Relaxed structures: C2/m Ga2O3(100) on P42/mnm MnO2(110)

2 cells of Ga2O3(100) on 2 of MnO2(110), with [001] along [001]; the film is strained by +1.9% and −1.4% in the plane and −0.1% along its normal. The learned potential PET-MAD placed the film on the substrate, for up to three pairs of terminations. DFT then relaxed up to 6 Å on each side of the interface, with the rest of the substrate held and the rest of the film rigid, and the same atoms of each slab alone.

The strained slab of C2/m Ga2O3(100) alone (32 Ga and 48 O atoms), relaxed in r2SCAN+rVV10:
80
Lattice="5.7249 0 0 0 6.1953 0 0 0 35.84" pbc="T T F"
O 0.188 1.546 7.01
O 2.663 1.546 7.031
O 0.188 4.644 7.009
O 2.663 4.643 7.03
Ga 1.422 3.095 7.264
Ga 1.422 6.192 7.264
Ga 4.293 1.546 7.914
Ga 4.293 4.643 7.914
O 4.307 3.094 8.949
O 4.307 6.192 8.949
O 1.401 3.096 9.151
O 1.401 6.194 9.151
Ga 1.433 1.548 10.135
Ga 1.433 4.645 10.134
Ga 4.196 3.095 10.899
Ga 4.196 6.192 10.899
O 3.03 1.547 10.995
O 3.03 4.644 10.995
O 5.577 1.544 11.084
O 5.577 4.642 11.084
O 4.412 0.009 12.893
O 4.412 3.106 12.893
O 1.272 3.074 13
O 1.272 6.172 13
Ga 0.093 1.524 13.053
Ga 0.093 4.622 13.053
Ga 2.858 3.094 13.911
Ga 2.858 6.191 13.911
O 2.893 1.545 14.923
O 2.893 4.643 14.923
O 5.667 1.537 14.983
O 5.667 4.635 14.983
Ga 5.7 3.086 15.996
Ga 5.7 6.184 15.996
O 1.561 0.008 16.907
Ga 2.741 1.557 16.853
O 1.561 3.106 16.907
Ga 2.741 4.654 16.853
O 4.145 3.074 17.012
O 4.145 6.172 17.012
O 2.975 1.558 18.83
O 2.975 4.655 18.83
O 5.56 1.525 18.936
O 5.56 4.623 18.936
Ga 4.38 3.073 18.989
Ga 4.38 6.171 18.989
Ga 1.421 1.545 19.848
Ga 1.421 4.642 19.848
O 1.456 3.094 20.86
O 4.23 3.086 20.92
O 1.456 6.191 20.86
O 4.23 6.184 20.92
Ga 4.263 1.537 21.932
Ga 4.263 4.635 21.932
Ga 1.304 0.008 22.79
O 0.124 1.557 22.844
Ga 1.304 3.106 22.79
O 0.124 4.654 22.844
O 2.708 1.526 22.948
O 2.708 4.623 22.948
O 1.545 3.086 24.755
O 4.093 3.083 24.841
O 1.545 6.184 24.755
O 4.093 6.18 24.841
Ga 2.927 1.535 24.951
Ga 2.927 4.633 24.951
Ga 5.689 3.085 25.702
Ga 5.689 6.183 25.702
O 5.72 1.536 26.685
O 5.72 4.634 26.685
O 2.814 1.535 26.902
O 2.814 4.633 26.902
Ga 2.826 3.084 27.938
Ga 2.826 6.181 27.938
Ga 5.695 1.536 28.574
Ga 5.695 4.634 28.574
O 1.202 3.084 28.839
O 4.456 3.085 28.823
O 1.202 6.182 28.839
O 4.456 6.183 28.823
